Relaxed structures from a DFT study of these cases:
- (cyclopentadienyl)trimethoxohafnium adsorbed on TiN(111), with a full layer of O in the places of the next N, and H on one O in three
- the reaction O-H* + HfCp(OMe)3 → O-Hf(C5H5)(OMe)2* + MeOH (with further changes of bonds; HfCp(OMe)3 = (cyclopentadienyl)trimethoxohafnium) on TiN(111), with a full layer of O in the places of the next N, and H on one O in three

They can include metastable forms and reference structures, such as a clean host or a free molecule. Learned potentials proposed many of the starting structures, and made any amorphous part.

A slab (C8H18HfN36O27Ti48), relaxed in r2SCAN+rVV10 with the first 48 atoms held:
138
Lattice="10.3475 0 0 -5.1737 8.9612 0 0 0 32.5" pbc="T T F"
O 1.725 0 6
O 6.898 0 6
O -0.862 1.494 6
O 4.312 1.494 6
O 1.725 2.987 6
O 6.898 2.987 6
O -0.862 4.481 6
O 4.312 4.481 6
O -3.449 5.974 6
O 1.725 5.974 6
O -0.862 7.468 6
O 4.312 7.468 6
Ti 3.449 0 6.95
Ti 8.623 0 6.95
Ti 0.862 1.494 6.95
Ti 6.036 1.494 6.95
Ti -1.725 2.987 6.95
Ti 3.449 2.987 6.95
Ti 0.862 4.481 6.95
Ti 6.036 4.481 6.95
Ti -1.725 5.974 6.95
Ti 3.449 5.974 6.95
Ti -4.312 7.468 6.95
Ti 0.862 7.468 6.95
N 0 0 8.17
N 5.174 0 8.17
N 2.587 1.494 8.17
N 7.761 1.494 8.17
N 0 2.987 8.17
N 5.174 2.987 8.17
N -2.587 4.481 8.17
N 2.587 4.481 8.17
N 0 5.974 8.17
N 5.174 5.974 8.17
N -2.587 7.468 8.17
N 2.587 7.468 8.17
Ti 1.725 0 9.389
Ti 6.898 0 9.389
Ti -0.862 1.494 9.389
Ti 4.312 1.494 9.389
Ti 1.725 2.987 9.389
Ti 6.898 2.987 9.389
Ti -0.862 4.481 9.389
Ti 4.312 4.481 9.389
Ti -3.449 5.974 9.389
Ti 1.725 5.974 9.389
Ti -0.862 7.468 9.389
Ti 4.312 7.468 9.389
N 0.859 1.493 10.613
N 6.034 1.497 10.613
N -1.723 2.988 10.613
N 3.454 2.986 10.61
N 0.862 4.478 10.613
N 6.033 4.479 10.611
N -1.726 5.978 10.611
N 3.449 5.978 10.612
N -4.308 7.465 10.612
N 0.868 7.467 10.614
N -1.727 8.956 10.613
N 3.446 8.956 10.611
Ti 2.587 1.5 11.826
Ti 7.765 1.487 11.829
Ti 0 2.987 11.841
Ti 2.591 4.482 11.833
Ti 7.756 4.483 11.835
Ti -0.008 5.973 11.83
Ti 5.173 5.974 11.825
Ti 0 8.958 11.835
Ti 5.172 8.951 11.834
Ti 5.175 2.994 11.856
Ti -2.592 7.464 11.859
Ti 2.593 7.463 11.86
N -0.861 1.503 13.065
N 4.311 1.498 13.066
N 1.712 2.983 13.062
N 6.887 2.985 13.06
N -0.856 4.471 13.068
N 4.315 4.472 13.062
N -3.444 5.981 13.066
N 1.73 5.984 13.063
N -0.868 7.464 13.071
N 4.301 7.465 13.068
N -3.444 8.949 13.06
N 1.728 8.955 13.071
Ti 0.89 1.41 14.237
Ti 8.533 3.002 14.247
Ti 0.918 4.544 14.239
Ti 6.064 4.538 14.232
Ti 3.491 5.915 14.239
Ti 5.969 7.457 14.238
Ti 3.485 0.048 14.26
Ti 8.648 0.065 14.259
Ti 6.062 1.44 14.258
Ti 3.376 2.976 14.253
Ti -1.682 5.918 14.264
Ti 0.798 7.472 14.264
O 5.173 0.002 15.266
O 10.338 0 15.26
O 2.576 1.49 15.26
O 7.761 1.501 15.266
O 5.151 2.992 15.313
O -2.586 4.484 15.271
O 2.588 4.47 15.265
O 0.008 5.963 15.267
O -2.58 7.459 15.334
O 2.599 7.472 15.345
O 0 2.984 15.372
O 5.181 5.959 15.462
H 0.007 2.983 16.334
H 5.251 3.376 16.259
H 2.84 7.217 16.287
H -2.961 7.407 16.279
H 2.066 0.397 17.231
H 1.327 5.856 17.158
H 6.39 2.103 17.37
O -3.882 7.464 17.45
O 5.678 4.03 17.488
O 3.283 6.375 17.533
H 0.429 0.335 17.891
Hf 5.199 5.953 17.863
C -3.767 8.803 17.901
C 6.457 2.975 18.024
C 2.018 5.935 17.999
H 7.51 3.266 18.079
H 2.097 4.954 18.476
H 1.61 6.652 18.72
H -3.356 8.842 18.915
H 6.103 2.692 19.02
H 7.026 4.458 20.049
H -3.038 7.09 20.012
C 6.221 5.173 20.083
C 6.37 6.566 20.084
C 5.083 7.15 20.128
H 4.857 8.205 20.129
H 4.387 3.893 20.165
C 4.831 4.878 20.154
C 4.141 6.1 20.209
H 3.073 6.22 20.274

A slab (C8H18HfN36O27Ti48), relaxed in r2SCAN+rVV10 with the first 48 atoms held:
138
Lattice="10.3475 0 0 -5.1737 8.9612 0 0 0 32.5" pbc="T T F"
O 1.725 0 6
O 6.898 0 6
O -0.862 1.494 6
O 4.312 1.494 6
O 1.725 2.987 6
O 6.898 2.987 6
O -0.862 4.481 6
O 4.312 4.481 6
O -3.449 5.974 6
O 1.725 5.974 6
O -0.862 7.468 6
O 4.312 7.468 6
Ti 3.449 0 6.95
Ti 8.623 0 6.95
Ti 0.862 1.494 6.95
Ti 6.036 1.494 6.95
Ti -1.725 2.987 6.95
Ti 3.449 2.987 6.95
Ti 0.862 4.481 6.95
Ti 6.036 4.481 6.95
Ti -1.725 5.974 6.95
Ti 3.449 5.974 6.95
Ti -4.312 7.468 6.95
Ti 0.862 7.468 6.95
N 0 0 8.17
N 5.174 0 8.17
N 2.587 1.494 8.17
N 7.761 1.494 8.17
N 0 2.987 8.17
N 5.174 2.987 8.17
N -2.587 4.481 8.17
N 2.587 4.481 8.17
N 0 5.974 8.17
N 5.174 5.974 8.17
N -2.587 7.468 8.17
N 2.587 7.468 8.17
Ti 1.725 0 9.389
Ti 6.898 0 9.389
Ti -0.862 1.494 9.389
Ti 4.312 1.494 9.389
Ti 1.725 2.987 9.389
Ti 6.898 2.987 9.389
Ti -0.862 4.481 9.389
Ti 4.312 4.481 9.389
Ti -3.449 5.974 9.389
Ti 1.725 5.974 9.389
Ti -0.862 7.468 9.389
Ti 4.312 7.468 9.389
N 0.86 1.493 10.614
N 6.034 1.501 10.615
N -1.719 2.99 10.614
N 3.454 2.985 10.614
N 0.867 4.476 10.613
N 6.033 4.48 10.614
N -1.726 5.975 10.611
N 3.45 5.976 10.614
N 0.866 7.467 10.61
N 6.033 7.464 10.612
N -1.73 8.956 10.611
N 3.447 8.959 10.609
Ti 5.171 0.002 11.818
Ti 2.587 1.498 11.831
Ti 7.766 1.493 11.823
Ti 0.007 2.987 11.846
Ti 2.604 4.476 11.847
Ti 7.755 4.477 11.839
Ti -0.002 5.965 11.816
Ti 5.171 5.966 11.833
Ti 5.172 8.955 11.836
Ti 5.176 3.003 11.861
Ti -2.601 7.464 11.852
Ti 2.588 7.469 11.854
N -0.862 1.501 13.071
N 4.308 1.493 13.068
N 1.706 2.983 13.071
N 6.88 2.992 13.07
N -0.857 4.469 13.066
N 4.32 4.476 13.086
N -3.451 5.976 13.06
N 1.728 5.979 13.054
N -0.86 7.469 13.054
N 4.312 7.465 13.064
N -3.439 8.958 13.055
N 1.729 8.95 13.051
Ti 6.072 1.414 14.226
Ti 3.362 2.984 14.24
Ti -1.694 5.941 14.238
Ti 3.451 5.946 14.242
Ti 6.017 7.494 14.24
Ti 3.463 0.023 14.287
Ti 8.64 0.038 14.257
Ti 0.891 1.41 14.253
Ti 8.53 2.995 14.251
Ti 6.069 4.547 14.255
Ti 0.906 4.552 14.25
Ti 0.822 7.467 14.272
O 2.589 1.49 15.273
O 7.757 1.491 15.266
O -2.579 4.481 15.264
O 2.585 4.479 15.278
O -0.005 5.975 15.264
O -2.574 7.468 15.269
O 2.565 7.471 15.258
O 5.159 8.948 15.294
O -0.004 8.957 15.266
O -0.003 2.987 15.379
O 5.175 2.961 15.363
O 5.18 6.041 15.564
H 5.179 2.855 16.318
H 0.003 2.996 16.341
H -2.751 6.893 16.451
H 2.9 7.392 16.479
H 3.658 3.693 17.339
O -2.989 6.388 17.362
O 3.317 7.36 17.495
Hf 5.229 6.431 17.627
H 2.061 0.141 17.653
H -1.088 7.07 17.734
H 8.588 0.45 17.821
H 6.366 3.506 17.803
H 0.587 1.062 17.927
H 1.803 8.669 17.96
C 4.234 4.147 18.134
C 2.866 8.534 18.172
C -1.897 6.556 18.259
C 1.234 0.288 18.359
C 5.628 4.055 18.375
H -1.539 5.574 18.577
O 5.684 8.069 18.573
C 3.691 5.034 19.092
H 2.659 5.345 19.137
H -2.206 7.14 19.129
H 3.025 8.41 19.243
H 1.637 0.661 19.307
C 5.932 4.882 19.484
H 6.911 5.035 19.909
C 4.734 5.484 19.928
H 4.646 6.2 20.73

A slab (C8H18HfN36O27Ti48), relaxed in r2SCAN+rVV10 with the first 48 atoms held:
138
Lattice="10.3475 0 0 -5.1737 8.9612 0 0 0 32.5" pbc="T T F"
O 1.725 0 6
O 6.898 0 6
O -0.862 1.494 6
O 4.312 1.494 6
O 1.725 2.987 6
O 6.898 2.987 6
O -0.862 4.481 6
O 4.312 4.481 6
O -3.449 5.974 6
O 1.725 5.974 6
O -0.862 7.468 6
O 4.312 7.468 6
Ti 3.449 0 6.95
Ti 8.623 0 6.95
Ti 0.862 1.494 6.95
Ti 6.036 1.494 6.95
Ti -1.725 2.987 6.95
Ti 3.449 2.987 6.95
Ti 0.862 4.481 6.95
Ti 6.036 4.481 6.95
Ti -1.725 5.974 6.95
Ti 3.449 5.974 6.95
Ti -4.312 7.468 6.95
Ti 0.862 7.468 6.95
N 0 0 8.17
N 5.174 0 8.17
N 2.587 1.494 8.17
N 7.761 1.494 8.17
N 0 2.987 8.17
N 5.174 2.987 8.17
N -2.587 4.481 8.17
N 2.587 4.481 8.17
N 0 5.974 8.17
N 5.174 5.974 8.17
N -2.587 7.468 8.17
N 2.587 7.468 8.17
Ti 1.725 0 9.389
Ti 6.898 0 9.389
Ti -0.862 1.494 9.389
Ti 4.312 1.494 9.389
Ti 1.725 2.987 9.389
Ti 6.898 2.987 9.389
Ti -0.862 4.481 9.389
Ti 4.312 4.481 9.389
Ti -3.449 5.974 9.389
Ti 1.725 5.974 9.389
Ti -0.862 7.468 9.389
Ti 4.312 7.468 9.389
N 0.861 1.495 10.615
N 6.033 1.497 10.613
N -1.72 2.986 10.611
N 3.453 2.986 10.614
N 0.861 4.476 10.612
N 6.033 4.477 10.611
N -1.726 5.979 10.611
N 3.446 5.977 10.612
N -4.307 7.467 10.61
N 0.865 7.468 10.613
N -1.727 8.959 10.612
N 3.446 8.957 10.612
Ti 5.172 0 11.837
Ti 2.587 1.495 11.84
Ti 7.762 1.492 11.832
Ti 0.001 2.986 11.849
Ti -2.586 4.477 11.825
Ti 2.586 4.48 11.835
Ti -0.002 5.972 11.831
Ti 5.169 5.975 11.828
Ti 5.171 8.955 11.836
Ti 5.174 2.989 11.853
Ti -2.586 7.47 11.851
Ti 2.588 7.465 11.852
N -0.856 1.504 13.066
N 4.312 1.498 13.077
N 1.716 2.986 13.072
N 6.888 2.982 13.06
N -0.854 4.468 13.064
N 4.314 4.469 13.063
N -3.444 5.98 13.054
N 1.731 5.984 13.066
N -0.878 7.47 13.066
N 4.298 7.466 13.066
N -3.441 8.95 13.068
N 1.727 8.955 13.068
Ti 8.657 0.07 14.242
Ti 0.899 1.418 14.247
Ti 8.538 2.993 14.245
Ti 0.91 4.549 14.247
Ti 6.072 4.537 14.23
Ti -1.691 5.913 14.24
Ti 3.501 5.911 14.239
Ti 0.779 7.466 14.242
Ti 5.969 7.463 14.24
Ti 3.481 0.055 14.279
Ti 6.062 1.434 14.26
Ti 3.381 2.983 14.267
O 2.58 1.492 15.274
O 7.764 1.494 15.269
O 2.589 4.484 15.279
O 7.759 4.481 15.266
O 0 5.969 15.266
O 5.195 5.96 15.309
O 0.002 8.956 15.275
O 5.168 8.953 15.272
O -0.002 2.986 15.379
O 5.174 3.003 15.355
O -2.603 7.45 15.351
O 2.574 7.472 15.373
H -0.002 2.985 16.341
H 5.301 3.237 16.323
H -2.737 7.217 16.32
H 2.532 7.49 16.337
H 4.547 7.886 17.135
H 3.188 5.523 17.198
H 7.107 2.099 17.445
H -0.811 6.377 17.475
O 5.819 3.684 17.764
O -2.847 6.583 17.76
C 3.609 6.056 18.043
C 4.318 7.29 18.01
C 6.385 2.448 18.188
C -1.511 6.79 18.207
H 5.593 1.698 18.28
H -1.32 7.863 18.303
Hf 5.995 5.52 18.492
H 6.882 2.568 19.155
H -1.356 6.306 19.175
C 4.76 7.57 19.324
C 3.621 5.584 19.376
H 5.355 8.422 19.619
H 3.192 4.654 19.718
O 6.911 4.995 20.083
C 4.338 6.514 20.164
H 4.539 6.427 21.221
C 7.146 4.838 21.447
H 7.183 3.775 21.706
H -2.244 5.293 21.721
H 6.358 5.31 22.043

A slab (C8H18HfN36O27Ti48), relaxed in r2SCAN+rVV10 with the first 48 atoms held:
138
Lattice="10.3475 0 0 -5.1737 8.9612 0 0 0 32.5" pbc="T T F"
O 1.725 0 6
O 6.898 0 6
O -0.862 1.494 6
O 4.312 1.494 6
O 1.725 2.987 6
O 6.898 2.987 6
O -0.862 4.481 6
O 4.312 4.481 6
O -3.449 5.974 6
O 1.725 5.974 6
O -0.862 7.468 6
O 4.312 7.468 6
Ti 3.449 0 6.95
Ti 8.623 0 6.95
Ti 0.862 1.494 6.95
Ti 6.036 1.494 6.95
Ti -1.725 2.987 6.95
Ti 3.449 2.987 6.95
Ti 0.862 4.481 6.95
Ti 6.036 4.481 6.95
Ti -1.725 5.974 6.95
Ti 3.449 5.974 6.95
Ti -4.312 7.468 6.95
Ti 0.862 7.468 6.95
N 0 0 8.17
N 5.174 0 8.17
N 2.587 1.494 8.17
N 7.761 1.494 8.17
N 0 2.987 8.17
N 5.174 2.987 8.17
N -2.587 4.481 8.17
N 2.587 4.481 8.17
N 0 5.974 8.17
N 5.174 5.974 8.17
N -2.587 7.468 8.17
N 2.587 7.468 8.17
Ti 1.725 0 9.389
Ti 6.898 0 9.389
Ti -0.862 1.494 9.389
Ti 4.312 1.494 9.389
Ti 1.725 2.987 9.389
Ti 6.898 2.987 9.389
Ti -0.862 4.481 9.389
Ti 4.312 4.481 9.389
Ti -3.449 5.974 9.389
Ti 1.725 5.974 9.389
Ti -0.862 7.468 9.389
Ti 4.312 7.468 9.389
N 0.861 1.497 10.612
N 6.034 1.497 10.61
N -1.72 2.987 10.613
N 3.452 2.985 10.611
N 0.859 4.476 10.611
N 6.034 4.476 10.613
N -1.727 5.979 10.614
N 3.447 5.974 10.613
N -4.306 7.467 10.611
N 0.864 7.468 10.613
N -1.728 8.959 10.612
N 3.45 8.958 10.612
Ti 0.007 0.001 11.835
Ti 5.168 0.001 11.832
Ti 2.584 1.491 11.825
Ti 7.753 1.49 11.826
Ti -2.587 4.481 11.836
Ti 2.585 4.473 11.835
Ti 0.003 5.967 11.83
Ti 5.174 5.98 11.829
Ti 2.588 7.467 11.841
Ti 0.006 2.984 11.859
Ti 5.168 2.985 11.856
Ti -2.586 7.475 11.86
N -0.857 1.502 13.06
N 4.315 1.499 13.062
N 1.713 2.987 13.066
N 6.892 2.984 13.066
N -0.858 4.476 13.071
N 4.317 4.471 13.06
N -3.448 5.979 13.071
N 1.727 5.982 13.067
N -0.876 7.466 13.063
N 4.301 7.463 13.066
N -3.444 8.952 13.068
N 1.733 8.951 13.062
Ti 3.477 0.063 14.24
Ti 8.68 0.064 14.239
Ti 0.903 1.439 14.238
Ti 3.381 2.981 14.232
Ti 3.479 5.889 14.246
Ti 0.777 7.483 14.237
Ti 6.08 1.435 14.254
Ti 8.561 2.992 14.259
Ti 0.888 4.544 14.264
Ti 6.068 4.528 14.259
Ti -1.698 5.915 14.263
Ti 5.965 7.457 14.258
O 5.179 0.005 15.264
O 7.765 1.483 15.261
O 0.002 2.996 15.334
O 5.177 2.963 15.316
O 2.58 4.479 15.271
O 7.755 4.477 15.266
O 0.003 5.984 15.267
O 5.164 5.968 15.266
O -2.599 7.473 15.345
O 5.175 8.951 15.261
O 2.586 7.467 15.373
O 2.593 1.504 15.458
H 0.236 2.694 16.279
H 4.797 2.859 16.26
H 2.58 7.471 16.334
H -2.497 7.809 16.287
H 8.966 1.601 17.234
H -0.544 7.196 17.153
H 5.261 4.527 17.346
O 0.648 1.865 17.454
O 3.998 2.907 17.491
O -1.985 8.616 17.532
H 9.829 0.211 17.897
C -0.574 1.303 17.906
Hf 2.586 1.522 17.87
C 4.504 4.12 18.021
C -0.968 7.745 17.996
H 3.706 4.863 18.107
H -0.164 8.306 18.483
H -1.383 7.023 18.708
H -0.812 1.643 18.918
H 4.96 3.958 19.002
H 0.556 2.786 20.025
H 0.8 0.102 20.128
C 1.605 0.82 20.13
C 1.477 2.228 20.094
C 2.762 2.786 20.097
H 2.986 3.839 20.07
C 2.983 0.519 20.209
C 3.705 1.723 20.159
H 4.78 1.825 20.17
H -1.768 8.492 20.268

A slab (C8H18HfN36O27Ti48), relaxed in r2SCAN+rVV10 with the first 48 atoms held:
138
Lattice="10.3475 0 0 -5.1737 8.9612 0 0 0 32.5" pbc="T T F"
O 1.725 0 6
O 6.898 0 6
O -0.862 1.494 6
O 4.312 1.494 6
O 1.725 2.987 6
O 6.898 2.987 6
O -0.862 4.481 6
O 4.312 4.481 6
O -3.449 5.974 6
O 1.725 5.974 6
O -0.862 7.468 6
O 4.312 7.468 6
Ti 3.449 0 6.95
Ti 8.623 0 6.95
Ti 0.862 1.494 6.95
Ti 6.036 1.494 6.95
Ti -1.725 2.987 6.95
Ti 3.449 2.987 6.95
Ti 0.862 4.481 6.95
Ti 6.036 4.481 6.95
Ti -1.725 5.974 6.95
Ti 3.449 5.974 6.95
Ti -4.312 7.468 6.95
Ti 0.862 7.468 6.95
N 0 0 8.17
N 5.174 0 8.17
N 2.587 1.494 8.17
N 7.761 1.494 8.17
N 0 2.987 8.17
N 5.174 2.987 8.17
N -2.587 4.481 8.17
N 2.587 4.481 8.17
N 0 5.974 8.17
N 5.174 5.974 8.17
N -2.587 7.468 8.17
N 2.587 7.468 8.17
Ti 1.725 0 9.389
Ti 6.898 0 9.389
Ti -0.862 1.494 9.389
Ti 4.312 1.494 9.389
Ti 1.725 2.987 9.389
Ti 6.898 2.987 9.389
Ti -0.862 4.481 9.389
Ti 4.312 4.481 9.389
Ti -3.449 5.974 9.389
Ti 1.725 5.974 9.389
Ti -0.862 7.468 9.389
Ti 4.312 7.468 9.389
N 0.858 1.495 10.611
N 6.036 1.495 10.613
N -1.721 2.987 10.611
N 3.451 2.985 10.612
N 0.859 4.477 10.613
N 6.034 4.479 10.613
N -1.727 5.978 10.615
N 3.447 5.978 10.611
N -4.307 7.469 10.612
N 0.867 7.467 10.614
N -1.726 8.956 10.611
N 3.449 8.957 10.612
Ti 2.58 1.488 11.831
Ti 7.763 1.488 11.833
Ti 5.174 2.988 11.843
Ti 2.592 4.483 11.824
Ti 7.762 4.473 11.828
Ti -0.002 5.974 11.838
Ti 5.175 5.98 11.835
Ti -0.006 8.96 11.83
Ti 5.174 8.958 11.827
Ti 0 2.982 11.855
Ti -2.593 7.471 11.859
Ti 2.591 7.472 11.859
N -0.859 1.496 13.061
N 4.319 1.503 13.063
N 1.713 2.988 13.059
N 6.884 2.987 13.065
N -0.861 4.478 13.07
N 4.317 4.467 13.062
N -3.442 5.984 13.066
N 1.723 5.976 13.07
N -0.866 7.464 13.073
N 4.303 7.471 13.063
N 1.727 8.948 13.065
N -3.449 8.95 13.063
Ti 3.485 0.052 14.233
Ti 8.655 0.053 14.246
Ti 0.893 1.434 14.236
Ti 6.094 1.424 14.247
Ti 3.36 2.971 14.244
Ti 8.557 2.993 14.239
Ti 6.067 4.563 14.248
Ti 3.475 5.915 14.229
Ti 5.966 7.473 14.246
Ti 0.893 4.531 14.271
Ti -1.694 5.917 14.274
Ti 0.8 7.468 14.278
O 5.172 0.007 15.265
O 2.589 1.489 15.262
O 7.763 1.498 15.27
O 0.003 2.969 15.311
O 2.591 4.472 15.259
O 7.752 4.474 15.267
O 0 5.968 15.274
O 5.169 5.971 15.26
O -2.6 7.478 15.345
O 2.597 7.468 15.331
O 5.171 2.986 15.374
O 10.339 0.013 15.478
H -0.11 2.567 16.257
H 5.169 2.982 16.336
H 3.002 7.516 16.276
H -2.839 7.754 16.285
H 3.858 0.124 17.195
H 2.99 5.618 17.28
H -1.115 3.908 17.389
O 3.87 7.471 17.447
O -0.488 1.952 17.485
O -3.278 8.56 17.533
Hf 10.322 0.018 17.852
H 4.659 5.601 17.858
C 3.71 6.141 17.914
C 3.155 0.024 18.024
C -1.212 3.037 18.042
H 8.072 2.791 18.11
H 3.073 0.993 18.525
H -1.619 8.249 18.731
H 3.346 6.127 18.945
H -0.831 3.297 19.032
H 8.532 1.557 20.039
H 3.003 7.896 19.995
C 9.318 0.821 20.075
C 0.367 1.077 20.147
H 5.426 6.714 20.119
C 5.227 7.774 20.12
C 3.956 8.394 20.072
H 0.839 2.049 20.163
C -4.151 8.797 20.206
H -3.087 8.646 20.275

A slab (C8H18HfN36O27Ti48), relaxed in r2SCAN+rVV10 with the first 48 atoms held:
138
Lattice="10.3475 0 0 -5.1737 8.9612 0 0 0 32.5" pbc="T T F"
O 1.725 0 6
O 6.898 0 6
O -0.862 1.494 6
O 4.312 1.494 6
O 1.725 2.987 6
O 6.898 2.987 6
O -0.862 4.481 6
O 4.312 4.481 6
O -3.449 5.974 6
O 1.725 5.974 6
O -0.862 7.468 6
O 4.312 7.468 6
Ti 3.449 0 6.95
Ti 8.623 0 6.95
Ti 0.862 1.494 6.95
Ti 6.036 1.494 6.95
Ti -1.725 2.987 6.95
Ti 3.449 2.987 6.95
Ti 0.862 4.481 6.95
Ti 6.036 4.481 6.95
Ti -1.725 5.974 6.95
Ti 3.449 5.974 6.95
Ti -4.312 7.468 6.95
Ti 0.862 7.468 6.95
N 0 0 8.17
N 5.174 0 8.17
N 2.587 1.494 8.17
N 7.761 1.494 8.17
N 0 2.987 8.17
N 5.174 2.987 8.17
N -2.587 4.481 8.17
N 2.587 4.481 8.17
N 0 5.974 8.17
N 5.174 5.974 8.17
N -2.587 7.468 8.17
N 2.587 7.468 8.17
Ti 1.725 0 9.389
Ti 6.898 0 9.389
Ti -0.862 1.494 9.389
Ti 4.312 1.494 9.389
Ti 1.725 2.987 9.389
Ti 6.898 2.987 9.389
Ti -0.862 4.481 9.389
Ti 4.312 4.481 9.389
Ti -3.449 5.974 9.389
Ti 1.725 5.974 9.389
Ti -0.862 7.468 9.389
Ti 4.312 7.468 9.389
N 0.859 1.493 10.614
N 6.035 1.501 10.615
N -1.721 2.991 10.616
N 3.455 2.984 10.613
N 0.866 4.475 10.613
N 6.034 4.48 10.615
N -1.726 5.975 10.612
N 3.45 5.976 10.613
N 0.866 7.466 10.61
N 6.033 7.465 10.613
N -1.73 8.955 10.61
N 3.446 8.96 10.609
Ti 5.171 0.002 11.816
Ti 2.586 1.496 11.827
Ti 7.766 1.493 11.831
Ti 0.006 2.987 11.845
Ti 2.602 4.475 11.843
Ti 7.754 4.479 11.845
Ti -0.004 5.964 11.818
Ti 5.171 5.966 11.83
Ti 5.168 8.957 11.839
Ti 5.178 3.002 11.864
Ti -2.6 7.462 11.854
Ti 2.59 7.47 11.855
N -0.865 1.499 13.077
N 4.309 1.496 13.064
N 1.705 2.982 13.069
N 6.88 2.995 13.074
N -0.859 4.472 13.072
N 4.32 4.474 13.081
N -3.447 5.975 13.063
N 1.728 5.978 13.05
N -0.86 7.466 13.055
N 4.31 7.469 13.064
N -3.441 8.957 13.052
N 1.733 8.952 13.054
Ti 6.074 1.415 14.227
Ti 3.359 2.984 14.241
Ti 0.908 4.552 14.25
Ti 3.454 5.946 14.224
Ti 6.011 7.489 14.229
Ti 3.472 0.03 14.271
Ti 8.638 0.035 14.282
Ti 0.892 1.41 14.253
Ti 8.532 2.997 14.252
Ti 6.068 4.547 14.255
Ti -1.69 5.941 14.265
Ti 0.829 7.474 14.266
O 2.589 1.484 15.273
O 7.755 1.497 15.272
O -2.584 4.494 15.286
O 2.586 4.473 15.264
O 0.007 5.976 15.267
O -2.566 7.467 15.252
O 2.57 7.475 15.27
O 5.167 8.946 15.295
O -0.005 8.958 15.265
O -0.002 2.988 15.381
O 5.166 2.96 15.361
O 5.167 6.038 15.564
H 5.151 2.844 16.314
H -0.005 3.002 16.343
H 2.738 6.962 16.452
H -2.878 7.305 16.473
H 6.648 3.641 17.38
O 2.984 6.485 17.392
O -3.261 7.202 17.496
Hf 5.114 6.397 17.628
H 8.437 0.22 17.712
H 3.921 3.488 17.735
H 1.181 7.377 17.811
H -0.361 1.033 17.895
H 1.968 0.257 18.001
H -1.646 8.358 18.018
C 6.048 4.096 18.156
C 4.645 4.019 18.341
C 1.925 6.747 18.305
C -2.71 8.279 18.253
C 9.305 0.32 18.376
H 1.45 5.805 18.591
O 4.774 8.055 18.589
C 6.563 4.964 19.148
H -2.751 5.258 19.239
H 2.309 7.258 19.191
H 8.973 0.742 19.332
H -2.845 8.073 19.315
C 4.307 4.838 19.446
H 3.313 5 19.83
C 5.493 5.417 19.946
H 5.558 6.125 20.759

A slab (C7H14HfN36O26Ti48), relaxed in r2SCAN+rVV10 with the first 48 atoms held:
132
Lattice="10.3475 0 0 -5.1737 8.9612 0 0 0 32.5" pbc="T T F"
O 1.725 0 6
O 6.898 0 6
O -0.862 1.494 6
O 4.312 1.494 6
O 1.725 2.987 6
O 6.898 2.987 6
O -0.862 4.481 6
O 4.312 4.481 6
O -3.449 5.974 6
O 1.725 5.974 6
O -0.862 7.468 6
O 4.312 7.468 6
Ti 3.449 0 6.95
Ti 8.623 0 6.95
Ti 0.862 1.494 6.95
Ti 6.036 1.494 6.95
Ti -1.725 2.987 6.95
Ti 3.449 2.987 6.95
Ti 0.862 4.481 6.95
Ti 6.036 4.481 6.95
Ti -1.725 5.974 6.95
Ti 3.449 5.974 6.95
Ti -4.312 7.468 6.95
Ti 0.862 7.468 6.95
N 0 0 8.17
N 5.174 0 8.17
N 2.587 1.494 8.17
N 7.761 1.494 8.17
N 0 2.987 8.17
N 5.174 2.987 8.17
N -2.587 4.481 8.17
N 2.587 4.481 8.17
N 0 5.974 8.17
N 5.174 5.974 8.17
N -2.587 7.468 8.17
N 2.587 7.468 8.17
Ti 1.725 0 9.389
Ti 6.898 0 9.389
Ti -0.862 1.494 9.389
Ti 4.312 1.494 9.389
Ti 1.725 2.987 9.389
Ti 6.898 2.987 9.389
Ti -0.862 4.481 9.389
Ti 4.312 4.481 9.389
Ti -3.449 5.974 9.389
Ti 1.725 5.974 9.389
Ti -0.862 7.468 9.389
Ti 4.312 7.468 9.389
N 3.451 -0.001 10.611
N 0.863 1.502 10.61
N 6.035 1.494 10.622
N -1.719 2.988 10.617
N 3.457 2.988 10.617
N 0.862 4.48 10.622
N 6.038 4.471 10.61
N -1.722 5.972 10.612
N 3.442 5.975 10.608
N 0.86 7.466 10.615
N 6.035 7.467 10.599
N 3.44 8.958 10.606
Ti -0.006 0.011 11.8
Ti 2.59 1.5 11.837
Ti 7.771 1.488 11.843
Ti 2.599 4.481 11.85
Ti 7.762 4.475 11.849
Ti -0.011 5.973 11.846
Ti 5.172 5.959 11.808
Ti -2.593 7.467 11.825
Ti -0.01 8.959 11.847
Ti 0.011 2.981 11.853
Ti 5.184 2.995 11.855
Ti 2.576 7.466 11.852
N 1.749 0.012 13.022
N -3.425 5.957 13.023
N 4.285 7.463 13.019
N -0.859 1.495 13.076
N 4.308 1.493 13.082
N 1.706 2.989 13.075
N 6.881 2.986 13.079
N -0.862 4.477 13.088
N 4.317 4.479 13.081
N 1.726 5.983 13.076
N -0.864 7.469 13.086
N 1.725 8.947 13.07
Ti 6.017 7.458 14.062
Ti 0.889 1.415 14.232
Ti 6.054 4.567 14.245
Ti 3.466 0.007 14.306
Ti 8.629 0.021 14.258
Ti 6.074 1.421 14.251
Ti 3.359 2.97 14.253
Ti 8.531 3.001 14.265
Ti 0.896 4.555 14.266
Ti 3.462 5.948 14.279
Ti -1.713 5.972 14.284
Ti 0.869 7.465 14.325
O 2.583 1.487 15.261
O 7.775 1.482 15.273
O 2.598 4.481 15.27
O 7.755 4.487 15.263
O -0.015 5.977 15.286
O 2.618 7.466 15.304
O 5.218 8.843 15.302
O -0.012 8.958 15.28
O 0.004 2.965 15.39
O 5.169 2.992 15.39
O 5.229 6.1 15.371
O -2.736 7.502 15.383
H 0.049 2.896 16.35
H 5.125 2.95 16.35
H 3.39 7.476 16.622
Hf -4.216 7.584 16.96
H -1.568 5.857 17.267
H 6.516 4.456 17.372
O 3.967 7.6 17.451
O 1.157 0.429 17.626
H 8.67 0.659 17.663
C -2.414 6.069 17.902
H 2.388 2.015 17.987
C 6.729 5.333 17.961
C 3.376 8.676 18.198
H 2.315 8.462 18.335
C 1.673 1.367 18.509
C -2.53 7.162 18.784
H 0.868 1.998 18.91
C 5.872 5.967 18.889
H -1.783 7.927 18.937
H 4.866 5.664 19.135
H 3.874 8.727 19.164
H 2.185 0.899 19.361
C -3.804 7.099 19.399
H -4.202 7.809 20.11
